Relaxed structures from a DFT study of interstitial H in amorphous In-Ga oxide (In:Ga = 1:2)

They can include metastable forms and reference structures, such as a clean host or a free molecule. Learned potentials proposed many of the starting structures, and made any amorphous part.

A periodic cell (Ga48HIn24O108, charge +1), relaxed in r2SCAN:
181
Lattice="12.9683 0 0 0 12.9683 0 0 0 12.9683" pbc="T T T"
O 6.526 12.53 0.026
O 11.012 10.195 0.132
O 6.843 4.825 0.204
In 8.63 5.963 0.208
In 10.341 3.037 0.492
O 10.299 7.184 0.527
O 3.528 11.205 0.577
Ga 4.42 2.481 0.726
In 3.727 5.841 0.708
Ga 4.798 12.506 0.656
O 12.168 4.943 0.77
Ga 1.312 11.682 0.795
Ga 7.993 0.398 0.949
O 9.262 12.019 0.93
O 5.312 8.912 0.951
Ga 0.867 4.185 1.092
O 1.094 9.872 1.084
Ga 12.601 1.145 1.16
O 12.464 12.26 1.152
Ga 7.238 9.126 1.344
O 1.738 0.348 1.444
Ga 11.72 6.576 1.541
O 6.064 2.21 1.613
Ga 7.081 3.756 1.621
O 8.96 4.156 1.692
O 7.651 7.242 1.696
Ga 11.078 11.152 1.734
O 10.888 1.605 1.847
O 3.026 7.521 1.88
O 0.493 2.643 2.035
O 3.315 2.495 2.195
O 2.034 5.101 2.172
O 4.833 5.258 2.375
Ga 4.354 8.599 2.511
O 8.787 9.386 2.498
O 6.547 10.723 2.5
O 4.59 12.959 2.47
O 0.044 7.293 2.612
O 7.935 0.506 2.831
Ga 2.86 0.808 2.769
Ga 0.474 9.29 2.815
O 11.668 9.702 2.905
O 10.438 6.284 2.998
Ga 1.778 6.779 3.141
Ga 8.968 7.645 3.055
In 8.389 11.347 3.255
O 6.965 4.216 3.427
O 10.444 11.866 3.384
Ga 5.179 11.449 3.471
In 3.478 4.103 3.563
Ga 6.123 5.97 3.574
O 1.191 10.96 3.622
In 10.27 0.996 3.704
In 6.114 1.39 3.673
O 5.512 7.8 3.724
O 3.997 10.075 3.66
In 9.054 4.561 3.759
Ga 0.253 2.599 3.88
O 1.681 8.456 4.035
O 12.463 0.976 4.174
O 7.958 6.469 4.233
O 2.519 0.443 4.539
O 9.875 2.877 4.502
O 12.352 4.077 4.515
O 4.425 2.511 4.706
O 2.405 5.669 4.656
Ga 11.26 6.592 4.66
Ga 2.362 10.011 4.784
O 5.775 12.53 4.804
O 1.807 3.072 4.925
O 10.018 8.002 4.934
In 10.921 10.062 4.852
In 0.647 12.446 4.995
O 5.088 5.427 5.089
O 8.898 10.604 5.17
O 7.084 2.239 5.298
O 12.907 6.494 5.344
Ga 0.829 4.787 5.497
In 5.367 8.642 5.591
O 9.583 0.426 5.651
O 10.132 5.469 5.702
Ga 3.01 1.734 5.848
In 5.707 3.636 5.975
Ga 8.722 6.815 5.961
O 3.408 9.143 6.096
O 12.46 9.199 6.067
In 10.927 3.516 6.218
Ga 3.562 5.963 6.206
O 1.602 11.04 6.319
O 11.918 11.758 6.289
Ga 8.287 1.489 6.415
O 7.444 8.211 6.396
Ga 7.896 10.018 6.517
O 6.086 10.359 6.56
Ga 0.472 7.71 6.651
Ga 10.917 0.233 6.885
In 5.458 12.312 6.909
O 11.896 1.796 6.976
O 3.793 4.319 7.07
O 7.709 5.692 7.099
O 1.98 6.572 7.069
O 4.864 7.166 7.131
O 1.694 1.145 7.23
O 4.348 1.105 7.163
O 0.185 4.126 7.165
O 9.178 2.819 7.313
Ga 12.958 10.525 7.406
O 7.348 0.29 7.509
Ga 2.85 9.831 7.71
H 4.369 7.72 7.78
Ga 0.426 2.341 8.031
O 6.122 3.276 7.973
O 3.66 11.458 8.024
O 12.455 6.896 8.13
O 1.193 9.031 8.093
O 8.75 10.518 8.066
O 9.451 7.699 8.206
In 6.964 7.236 8.292
In 8.023 4.114 8.428
Ga 2.345 12.748 8.401
O 10.031 12.934 8.491
In 1.189 5.371 8.644
Ga 4.653 4.572 8.693
Ga 10.747 6.547 8.832
O 11.739 9.712 8.754
Ga 8.241 12.2 8.757
Ga 9.951 9.382 8.871
O 0.781 11.734 8.885
O 10.014 4.894 8.964
O 3.975 8.909 9.032
In 5.094 1.611 9.1
O 6.202 11.692 9.15
O 5.916 5.786 9.314
O 1.379 3.366 9.409
Ga 12.96 8.339 9.516
Ga 5.353 10.088 9.525
O 12.549 1.462 9.6
O 3.157 5.469 9.551
O 6.749 8.813 9.642
O 3.251 0.556 9.849
Ga 10.901 0.683 9.957
O 4.6 3.34 10.092
O 1.163 6.999 10.256
O 9.789 2.113 10.446
In 3.308 7.362 10.427
O 7.64 3.794 10.467
Ga 10.329 3.94 10.499
O 11.466 7.19 10.462
O 6.516 1.084 10.553
O 12.183 4.183 10.615
Ga 0.073 11.462 10.615
O 8.335 12.141 10.649
O 9.535 9.312 10.692
O 11.332 12.137 10.923
Ga 0.118 2.56 11.003
O 0.155 9.603 11.034
Ga 7.965 2.121 11.133
In 2.845 3.816 11.054
Ga 6.49 12.22 11.088
Ga 7.797 8.575 11.18
In 6.169 5.239 11.306
O 5.224 10.687 11.303
O 7.817 6.782 11.376
Ga 2.576 0.566 11.575
In 12.824 5.841 11.695
O 1.739 2.171 11.824
O 1.38 12.112 11.849
O 4.553 6.54 11.885
O 2.878 8.818 11.921
In 9.556 11.172 12.013
O 9.865 4.543 12.126
In 11.047 8.469 12.079
O 1.611 4.896 12.448
O 12.097 2.073 12.54
Ga 1.139 8.896 12.503
O 7.785 9.684 12.62
Ga 4.273 9.793 12.647
O 4.075 0.942 12.661
O 4.191 3.967 12.726
O 8.446 1.864 12.897
O 12.895 7.564 12.869

A periodic cell (Ga48HIn24O108, charge +1), relaxed in HSE06:
181
Lattice="12.9683 0 0 0 12.9683 0 0 0 12.9683" pbc="T T T"
O 6.513 12.533 0.009
O 11.015 10.196 0.12
O 6.827 4.852 0.214
In 8.641 5.959 0.231
In 10.279 2.998 0.481
O 10.317 7.174 0.513
O 3.544 11.204 0.553
Ga 4.79 12.511 0.642
Ga 4.398 2.478 0.746
In 3.769 5.83 0.732
O 12.183 4.975 0.764
Ga 1.281 11.697 0.784
Ga 7.984 0.371 0.939
O 9.275 12.026 0.89
O 5.333 8.917 0.966
Ga 12.573 1.166 1.147
Ga 0.86 4.2 1.093
O 1.091 9.887 1.066
O 12.447 12.283 1.147
Ga 7.266 9.126 1.34
O 1.734 0.334 1.459
Ga 11.727 6.585 1.543
O 6.042 2.235 1.638
Ga 7.043 3.787 1.636
O 8.935 4.154 1.69
O 7.684 7.254 1.692
Ga 11.066 11.162 1.72
O 10.87 1.614 1.849
O 3.067 7.499 1.896
O 0.475 2.651 2.027
O 3.302 2.474 2.216
O 2.039 5.099 2.172
O 4.833 5.231 2.413
Ga 4.384 8.588 2.524
O 8.799 9.385 2.516
O 6.565 10.707 2.527
O 4.589 12.945 2.46
O 0.069 7.311 2.58
O 7.905 0.473 2.814
Ga 2.861 0.784 2.776
Ga 0.487 9.291 2.797
O 11.688 9.735 2.913
O 10.445 6.292 3.001
Ga 1.792 6.779 3.135
Ga 8.966 7.642 3.07
In 8.392 11.336 3.276
O 6.975 4.225 3.441
O 10.423 11.875 3.362
Ga 5.186 11.445 3.465
In 3.454 4.081 3.567
Ga 6.108 5.943 3.634
O 1.215 10.95 3.602
In 10.279 0.991 3.701
In 6.111 1.379 3.672
In 9.05 4.564 3.744
O 4.014 10.064 3.659
O 5.506 7.774 3.759
Ga 0.252 2.59 3.872
O 1.687 8.454 4.026
O 12.459 0.971 4.175
O 7.961 6.467 4.244
O 2.494 0.437 4.542
O 9.858 2.873 4.469
O 12.343 4.053 4.533
O 4.402 2.499 4.714
O 2.404 5.654 4.661
Ga 11.248 6.57 4.674
Ga 2.37 10.003 4.778
In 10.926 10.036 4.846
O 5.738 12.54 4.801
O 1.798 3.063 4.909
O 10.019 7.985 4.945
In 0.632 12.416 4.953
O 5.093 5.392 5.135
O 8.927 10.595 5.178
O 7.055 2.221 5.305
O 12.902 6.487 5.337
Ga 0.824 4.776 5.493
O 9.597 0.448 5.647
In 5.37 8.657 5.597
O 10.121 5.444 5.693
Ga 2.992 1.716 5.849
In 5.659 3.581 6.009
Ga 8.724 6.81 5.972
O 3.425 9.166 6.098
O 12.452 9.193 6.066
In 10.9 3.487 6.182
Ga 3.562 5.949 6.215
O 1.586 11.035 6.288
O 11.925 11.765 6.278
Ga 8.276 1.479 6.41
O 7.446 8.212 6.407
Ga 7.914 10.011 6.518
O 6.112 10.375 6.514
Ga 0.465 7.702 6.649
Ga 10.932 0.241 6.878
In 5.458 12.308 6.907
O 11.894 1.818 6.979
O 3.785 4.324 7.104
O 7.736 5.709 7.137
O 1.99 6.589 7.064
O 4.86 7.181 7.127
O 4.368 1.11 7.166
O 0.234 4.138 7.169
O 1.714 1.182 7.261
O 9.158 2.825 7.292
Ga 12.966 10.526 7.389
O 7.357 0.26 7.491
Ga 2.857 9.834 7.711
H 4.362 7.726 7.771
Ga 0.429 2.373 8.037
O 6.12 3.286 7.992
O 3.642 11.476 7.986
O 12.468 6.893 8.134
O 1.199 9.041 8.081
O 8.764 10.511 8.066
O 9.489 7.704 8.195
In 6.937 7.233 8.279
In 8.029 4.111 8.428
Ga 2.34 12.756 8.402
O 10.036 12.948 8.479
In 1.218 5.389 8.637
Ga 4.652 4.572 8.722
O 11.753 9.718 8.745
Ga 8.254 12.191 8.746
Ga 10.761 6.547 8.84
Ga 9.971 9.376 8.865
O 0.782 11.748 8.873
O 10.002 4.906 8.992
O 3.983 8.914 9.039
In 5.069 1.61 9.11
O 6.198 11.664 9.142
O 5.904 5.8 9.326
O 1.35 3.405 9.436
Ga 0.004 8.349 9.509
Ga 5.376 10.061 9.544
O 12.533 1.499 9.598
O 3.162 5.479 9.572
O 6.766 8.787 9.645
O 3.251 0.539 9.856
Ga 10.897 0.703 9.945
O 4.557 3.32 10.088
O 1.176 7.012 10.248
O 9.772 2.121 10.441
In 3.314 7.361 10.444
O 6.52 1.069 10.522
O 7.614 3.797 10.458
Ga 10.321 3.948 10.517
O 11.483 7.209 10.458
Ga 0.076 11.472 10.598
O 8.335 12.119 10.633
O 12.161 4.205 10.652
O 9.554 9.312 10.688
O 11.337 12.152 10.9
Ga 0.101 2.586 11.008
O 0.182 9.622 11.013
Ga 7.946 2.127 11.122
In 2.833 3.823 11.07
Ga 6.497 12.209 11.071
Ga 7.826 8.579 11.178
In 6.214 5.301 11.31
O 5.254 10.663 11.309
O 7.841 6.792 11.405
Ga 2.566 0.574 11.575
In 12.844 5.86 11.694
O 1.722 2.171 11.809
O 1.367 12.126 11.846
O 4.556 6.531 11.898
O 2.896 8.812 11.93
In 9.581 11.18 11.989
O 9.82 4.511 12.143
In 11.055 8.466 12.082
O 1.593 4.885 12.44
O 12.066 2.081 12.536
Ga 1.15 8.917 12.483
O 7.808 9.677 12.619
O 4.059 0.951 12.668
Ga 4.292 9.786 12.656
O 4.152 3.96 12.755
O 12.906 7.588 12.842
O 8.42 1.841 12.882

A periodic cell (Ga48HIn24O108, charge -1), relaxed in r2SCAN:
181
Lattice="12.9683 0 0 0 12.9683 0 0 0 12.9683" pbc="T T T"
O 8.452 1.924 0.004
O 6.577 12.571 0.042
O 11.017 10.167 0.148
O 6.883 4.779 0.203
In 8.635 5.979 0.255
In 10.398 3.097 0.531
O 10.334 7.174 0.497
O 3.586 11.206 0.484
Ga 4.436 2.456 0.749
In 3.668 5.782 0.686
Ga 4.877 12.453 0.749
O 12.146 4.911 0.804
Ga 1.262 11.658 0.828
O 5.334 8.88 0.91
O 9.329 12.04 0.896
Ga 8.048 0.394 0.971
Ga 0.843 4.152 1.122
O 1.083 9.847 1.078
Ga 12.582 1.126 1.201
O 12.429 12.248 1.204
Ga 7.241 9.157 1.32
O 1.734 0.311 1.466
O 6.074 2.179 1.643
Ga 7.144 3.694 1.604
Ga 11.685 6.549 1.569
O 9.008 4.184 1.724
O 7.677 7.265 1.718
O 2.944 7.486 1.801
Ga 11.002 11.156 1.752
O 10.862 1.601 1.855
O 0.478 2.615 2.073
O 3.309 2.462 2.203
O 1.994 5.065 2.204
O 4.804 5.174 2.306
O 6.548 10.885 2.263
Ga 4.3 8.542 2.426
O 0.015 7.286 2.61
O 8.7 9.414 2.588
O 4.605 12.894 2.555
Ga 2.885 0.761 2.78
Ga 0.419 9.274 2.806
O 7.968 0.506 2.86
O 11.616 9.711 2.93
O 10.408 6.308 3.028
Ga 1.761 6.773 3.14
Ga 8.895 7.669 3.158
O 6.987 4.233 3.376
O 3.843 10.089 3.405
In 8.294 11.341 3.381
O 10.369 11.861 3.422
Ga 6.062 5.909 3.55
Ga 5.254 11.248 3.535
In 3.487 4.075 3.584
O 1.127 10.964 3.553
In 10.21 1.019 3.708
In 6.08 1.301 3.679
O 5.345 7.657 3.662
In 9.021 4.619 3.807
Ga 0.26 2.602 3.924
O 1.637 8.459 4.04
O 12.408 0.999 4.187
O 7.923 6.49 4.332
O 2.446 0.429 4.537
O 9.876 2.925 4.504
O 12.373 4.09 4.548
O 2.406 5.683 4.642
H 6.243 10.017 4.579
O 4.39 2.388 4.699
Ga 11.239 6.636 4.682
Ga 2.341 10.055 4.709
O 5.824 12.43 4.838
O 10.001 8.049 4.93
In 10.87 10.094 4.896
In 0.563 12.426 4.933
O 1.812 3.07 4.96
O 5.013 5.197 4.979
O 7.071 2.216 5.268
O 12.892 6.513 5.339
O 8.832 10.661 5.296
Ga 0.856 4.828 5.524
In 5.415 8.7 5.513
O 9.58 0.476 5.668
O 10.14 5.515 5.756
Ga 2.972 1.683 5.859
In 5.62 3.499 6.019
O 3.475 9.345 5.996
Ga 8.763 6.895 6.114
O 12.443 9.196 6.083
In 10.935 3.543 6.224
Ga 3.631 5.991 6.183
O 1.527 11.102 6.241
O 11.853 11.746 6.301
Ga 8.275 1.528 6.429
O 7.475 8.265 6.445
Ga 0.507 7.723 6.628
Ga 7.829 10.056 6.66
Ga 10.909 0.252 6.899
O 4.862 7.198 6.859
In 5.442 12.284 6.921
O 11.899 1.811 6.989
O 1.972 6.521 7.016
O 3.779 4.319 7.082
O 4.387 1.116 7.16
O 0.188 4.132 7.183
O 7.703 5.782 7.203
O 6.046 10.291 7.166
O 1.716 1.161 7.288
O 9.159 2.876 7.306
Ga 0.043 10.537 7.379
O 7.356 0.308 7.504
Ga 3.003 9.728 7.718
O 6.145 3.259 8.001
O 9.682 7.737 8.005
O 3.624 11.463 7.979
Ga 0.425 2.349 8.051
O 12.546 6.895 8.139
In 6.527 7.266 8.13
O 1.277 9.035 8.05
O 8.811 10.571 8.137
In 8.022 4.183 8.443
Ga 2.338 12.724 8.435
O 10.023 0.039 8.511
In 1.23 5.373 8.637
Ga 4.621 4.503 8.713
Ga 10.822 6.549 8.792
Ga 10.026 9.377 8.826
O 11.822 9.735 8.771
Ga 8.251 12.256 8.791
O 0.772 11.743 8.894
O 10.064 4.906 8.968
In 5.15 1.518 9.129
O 4.056 8.961 9.092
O 6.197 11.885 9.242
O 5.818 5.772 9.341
O 1.362 3.361 9.434
Ga 5.51 10.143 9.375
Ga 0.065 8.349 9.5
O 12.539 1.467 9.622
O 3.145 5.426 9.594
O 6.817 8.787 9.579
O 3.273 0.484 9.895
Ga 10.896 0.695 9.996
O 4.549 3.238 10.057
O 1.225 7.023 10.263
O 11.515 7.175 10.445
In 3.394 7.368 10.374
O 9.803 2.139 10.497
O 7.653 3.846 10.475
Ga 10.348 3.969 10.518
O 6.563 1.147 10.636
O 9.588 9.263 10.649
Ga 0.078 11.445 10.618
O 12.2 4.172 10.675
O 8.372 12.165 10.679
O 11.339 12.128 10.926
Ga 0.136 2.539 11.031
O 0.188 9.59 11.045
In 2.849 3.765 11.065
Ga 7.83 8.561 11.122
Ga 6.521 12.253 11.136
Ga 7.986 2.194 11.2
In 6.2 5.287 11.331
O 5.367 10.633 11.255
O 7.81 6.786 11.433
Ga 2.619 0.503 11.636
In 12.879 5.849 11.685
O 1.759 2.115 11.831
O 4.545 6.513 11.895
O 2.931 8.811 11.895
O 1.354 12.096 11.883
In 9.572 11.131 11.999
O 9.854 4.555 12.138
In 11.107 8.46 12.061
O 1.615 4.851 12.481
Ga 1.209 8.869 12.499
O 12.123 2.072 12.58
O 7.864 9.65 12.597
Ga 4.349 9.8 12.57
O 4.106 0.89 12.73
O 4.203 3.918 12.709
O 12.947 7.547 12.864

A periodic cell (Ga48HIn24O108, charge -1), relaxed in HSE06:
181
Lattice="12.9683 0 0 0 12.9683 0 0 0 12.9683" pbc="T T T"
O 6.564 12.574 0.031
O 11.019 10.17 0.139
O 6.867 4.807 0.205
In 8.643 5.98 0.269
In 10.333 3.066 0.517
O 10.35 7.163 0.487
O 3.611 11.201 0.468
In 3.7 5.771 0.704
Ga 4.864 12.469 0.728
Ga 4.414 2.457 0.772
O 12.154 4.933 0.802
Ga 1.225 11.675 0.818
O 5.357 8.883 0.921
O 9.342 12.05 0.862
Ga 8.04 0.374 0.965
Ga 0.835 4.169 1.125
O 1.078 9.865 1.06
Ga 12.544 1.15 1.186
O 12.411 12.273 1.207
Ga 7.271 9.158 1.317
O 1.741 0.298 1.472
Ga 7.093 3.738 1.621
Ga 11.69 6.549 1.574
O 6.056 2.204 1.664
O 8.976 4.186 1.717
O 7.711 7.278 1.713
Ga 10.989 11.164 1.744
O 2.984 7.461 1.82
O 10.841 1.619 1.86
O 0.463 2.618 2.06
O 3.301 2.447 2.23
O 1.995 5.061 2.211
O 4.806 5.143 2.33
O 6.571 10.869 2.287
Ga 4.333 8.527 2.435
O 4.608 12.892 2.542
O 0.036 7.302 2.579
O 8.718 9.412 2.6
Ga 2.882 0.744 2.785
Ga 0.432 9.277 2.791
O 7.947 0.482 2.85
O 11.638 9.747 2.943
O 10.418 6.308 3.034
Ga 1.769 6.771 3.137
Ga 8.897 7.668 3.171
O 6.992 4.248 3.395
O 3.875 10.067 3.421
In 8.294 11.325 3.404
O 10.346 11.867 3.405
O 1.156 10.954 3.536
Ga 5.251 11.259 3.514
In 3.472 4.061 3.598
Ga 6.043 5.887 3.597
In 10.203 1.011 3.702
In 6.078 1.289 3.683
O 5.355 7.635 3.681
In 9.021 4.626 3.787
Ga 0.254 2.586 3.91
O 1.643 8.457 4.027
O 12.401 0.988 4.184
O 7.937 6.484 4.34
O 2.427 0.419 4.536
O 9.851 2.923 4.473
O 12.36 4.06 4.56
H 6.293 9.999 4.6
O 4.372 2.37 4.715
O 2.396 5.67 4.653
Ga 11.231 6.619 4.699
Ga 2.348 10.043 4.71
O 5.797 12.42 4.836
O 1.803 3.056 4.935
O 10.008 8.037 4.936
In 10.874 10.076 4.896
In 0.552 12.399 4.894
O 4.996 5.159 5.001
O 7.04 2.197 5.28
O 12.89 6.502 5.336
O 8.854 10.653 5.305
Ga 0.847 4.807 5.509
In 5.417 8.715 5.511
O 9.593 0.5 5.665
O 10.136 5.495 5.754
Ga 2.954 1.663 5.857
In 5.581 3.459 6.048
O 3.482 9.351 6.002
Ga 8.764 6.886 6.12
O 12.443 9.191 6.08
In 10.901 3.513 6.188
Ga 3.629 5.991 6.194
O 1.515 11.1 6.212
O 11.858 11.751 6.287
Ga 8.262 1.515 6.426
O 7.487 8.259 6.455
Ga 0.502 7.717 6.629
Ga 7.837 10.044 6.66
O 4.881 7.198 6.833
Ga 10.923 0.259 6.891
In 5.444 12.274 6.925
O 11.895 1.834 6.991
O 1.993 6.566 7.025
O 3.774 4.336 7.112
O 4.397 1.104 7.175
O 0.247 4.142 7.18
O 7.723 5.792 7.236
O 6.058 10.291 7.164
O 1.732 1.189 7.311
O 9.137 2.879 7.288
Ga 0.051 10.537 7.365
O 7.366 0.275 7.487
Ga 3.012 9.722 7.725
O 6.136 3.268 8.013
O 9.714 7.735 8.005
O 1.279 9.053 8.046
O 3.611 11.466 7.962
Ga 0.43 2.379 8.055
O 12.559 6.89 8.143
In 6.522 7.26 8.119
O 8.822 10.56 8.135
In 8.023 4.176 8.442
Ga 2.34 12.728 8.435
O 10.027 0.046 8.498
In 1.264 5.393 8.622
Ga 4.621 4.508 8.738
Ga 10.837 6.546 8.802
Ga 10.042 9.371 8.822
O 11.831 9.738 8.76
Ga 8.26 12.241 8.782
O 0.77 11.761 8.881
O 10.055 4.917 8.991
In 5.121 1.52 9.143
O 4.062 8.957 9.101
O 6.205 11.86 9.24
O 5.81 5.788 9.349
Ga 5.529 10.122 9.383
O 1.333 3.402 9.457
Ga 0.075 8.36 9.494
O 12.522 1.504 9.617
O 3.149 5.437 9.616
O 6.828 8.763 9.579
O 3.268 0.473 9.903
Ga 10.891 0.712 9.982
O 4.508 3.226 10.053
O 1.237 7.037 10.255
O 11.531 7.194 10.443
In 3.398 7.368 10.394
O 9.788 2.147 10.485
O 7.628 3.846 10.465
Ga 10.341 3.976 10.531
O 6.563 1.132 10.608
O 9.605 9.266 10.647
Ga 0.081 11.457 10.6
O 12.179 4.196 10.713
O 8.378 12.152 10.668
O 11.344 12.143 10.907
Ga 0.115 2.564 11.034
O 0.212 9.611 11.025
In 2.833 3.776 11.077
Ga 7.851 8.57 11.118
Ga 6.532 12.24 11.123
Ga 7.969 2.195 11.186
In 6.237 5.343 11.327
O 5.394 10.611 11.257
O 7.833 6.802 11.452
Ga 2.603 0.517 11.636
In 12.902 5.871 11.679
O 1.737 2.122 11.816
O 4.548 6.502 11.906
O 2.947 8.806 11.908
O 1.341 12.11 11.881
In 9.594 11.139 11.982
O 9.81 4.53 12.148
In 11.111 8.457 12.068
O 1.602 4.851 12.48
Ga 1.216 8.894 12.479
O 12.084 2.078 12.57
O 7.885 9.649 12.595
Ga 4.373 9.793 12.575
O 4.086 0.906 12.733
O 4.161 3.91 12.734
O 12.958 7.572 12.836
O 8.436 1.897 12.951

A periodic cell (Ga48HIn24O108, charge +1), relaxed in r2SCAN:
181
Lattice="12.9683 0 0 0 12.9683 0 0 0 12.9683" pbc="T T T"
O 6.52 12.521 0.034
O 8.283 2.025 0.054
O 10.974 10.17 0.147
O 6.891 4.745 0.183
In 8.636 5.937 0.254
In 10.622 3.216 0.55
O 10.264 7.197 0.597
O 3.505 11.205 0.575
Ga 4.428 2.487 0.722
In 3.695 5.853 0.71
Ga 4.788 12.506 0.654
O 12.175 4.944 0.823
Ga 1.348 11.673 0.774
Ga 7.973 0.412 0.948
O 9.239 12.049 0.89
O 5.295 8.895 0.97
Ga 0.892 4.194 1.15
O 1.088 9.869 1.074
O 12.478 12.234 1.116
Ga 12.646 1.116 1.168
O 1.701 0.365 1.436
Ga 7.346 3.471 1.379
Ga 7.202 9.064 1.375
O 6.045 2.115 1.581
O 9.141 4.189 1.647
Ga 11.714 6.605 1.587
Ga 11.112 11.143 1.73
O 10.911 1.602 1.808
O 7.56 7.103 1.849
O 2.984 7.533 1.878
O 0.483 2.654 2.064
O 3.303 2.521 2.178
O 1.988 5.105 2.293
O 4.768 5.322 2.399
Ga 4.345 8.554 2.535
O 8.734 9.31 2.51
O 6.541 10.734 2.491
O 4.544 12.938 2.464
O 0.065 7.319 2.615
O 7.96 0.521 2.832
Ga 2.842 0.834 2.75
Ga 0.492 9.297 2.81
O 11.683 9.719 2.924
O 7.058 4.151 3.122
O 10.479 6.267 3.052
Ga 1.785 6.801 3.197
Ga 8.995 7.619 3.173
In 8.397 11.328 3.219
Ga 6.327 5.965 3.26
O 10.435 11.875 3.346
Ga 5.173 11.454 3.47
In 6.119 1.415 3.637
In 3.493 4.124 3.572
O 1.22 10.972 3.595
In 10.244 1.012 3.666
In 9.039 4.539 3.734
O 5.539 7.753 3.691
O 4.041 10.037 3.734
Ga 0.232 2.62 3.905
O 1.693 8.481 4.048
O 12.436 0.993 4.163
O 8.051 6.394 4.319
O 2.475 0.476 4.513
O 9.909 2.901 4.5
O 12.357 4.109 4.543
O 4.402 2.521 4.683
Ga 11.282 6.567 4.721
O 2.522 5.714 4.75
Ga 2.334 10.039 4.83
O 5.752 12.567 4.785
O 1.799 3.103 4.942
O 10.054 8.015 4.94
In 10.924 10.069 4.873
O 5.546 5.279 4.976
In 0.605 12.448 4.953
O 8.894 10.613 5.148
O 7.108 2.25 5.258
O 0.003 6.514 5.341
Ga 0.849 4.788 5.529
In 5.307 8.707 5.507
O 9.576 0.44 5.63
H 5.654 5.974 5.663
Ga 2.978 1.726 5.833
O 10.204 5.516 5.855
In 5.661 3.488 6.057
Ga 8.78 6.849 6.107
O 3.343 9.126 6.127
O 12.471 9.211 6.089
In 10.917 3.533 6.248
O 1.553 11.117 6.294
O 11.873 11.748 6.283
Ga 8.277 1.483 6.408
Ga 3.438 6.118 6.377
O 7.452 8.235 6.38
Ga 7.886 10.025 6.498
O 6.072 10.379 6.529
Ga 0.441 7.727 6.698
O 4.962 7.062 6.77
Ga 10.897 0.235 6.878
In 5.429 12.319 6.883
O 11.89 1.793 6.963
O 3.856 4.412 7.028
O 4.39 1.175 7.117
O 1.704 1.148 7.234
O 0.184 4.122 7.186
O 7.703 5.764 7.217
O 1.895 6.598 7.208
O 9.153 2.822 7.311
Ga 0.005 10.553 7.413
O 7.32 0.295 7.502
Ga 2.921 9.74 7.791
Ga 0.414 2.321 8.026
O 6.127 3.28 8.042
O 3.639 11.449 7.962
O 9.572 7.727 8.061
O 1.199 9.07 8.132
O 8.741 10.536 8.051
O 12.456 6.9 8.168
In 6.603 7.277 8.154
In 8.04 4.147 8.437
Ga 2.321 12.711 8.376
O 9.998 0 8.49
Ga 4.608 4.55 8.723
In 1.088 5.346 8.73
Ga 10.739 6.549 8.825
Ga 9.955 9.384 8.828
O 11.745 9.743 8.77
Ga 8.222 12.205 8.755
O 0.749 11.762 8.89
O 10.06 4.868 8.954
In 5.104 1.576 9.114
O 4.005 8.934 9.12
O 6.174 11.721 9.178
O 1.366 3.316 9.417
O 5.755 5.851 9.36
Ga 12.95 8.362 9.541
O 12.5 1.472 9.598
O 3.081 5.426 9.581
O 6.751 8.796 9.617
Ga 5.384 10.092 9.582
O 3.265 0.509 9.818
Ga 10.864 0.683 9.974
O 4.548 3.292 10.082
O 1.149 7.019 10.307
In 3.324 7.342 10.409
O 9.773 2.115 10.53
O 7.639 3.85 10.468
Ga 10.359 3.939 10.503
O 11.442 7.185 10.475
O 6.541 1.112 10.583
O 12.226 4.202 10.623
Ga 0.054 11.464 10.621
O 8.327 12.125 10.649
O 9.519 9.294 10.659
O 11.312 12.138 10.933
Ga 0.157 2.553 10.973
In 2.845 3.822 11.091
O 0.141 9.611 11.054
Ga 6.494 12.243 11.106
Ga 7.946 2.201 11.188
Ga 7.793 8.551 11.151
In 6.187 5.293 11.327
O 7.815 6.775 11.443
O 5.247 10.684 11.353
Ga 2.595 0.555 11.542
In 12.827 5.856 11.726
O 1.77 2.162 11.813
O 1.385 12.117 11.832
O 4.547 6.553 11.906
O 2.868 8.794 11.931
In 9.541 11.15 12.008
O 9.933 4.591 12.111
In 10.99 8.441 12.093
O 1.631 4.924 12.523
Ga 1.125 8.878 12.504
O 12.188 2.1 12.553
O 4.07 0.937 12.652
O 4.202 3.981 12.733
O 7.805 9.587 12.653
Ga 4.253 9.776 12.661
O 12.85 7.568 12.894
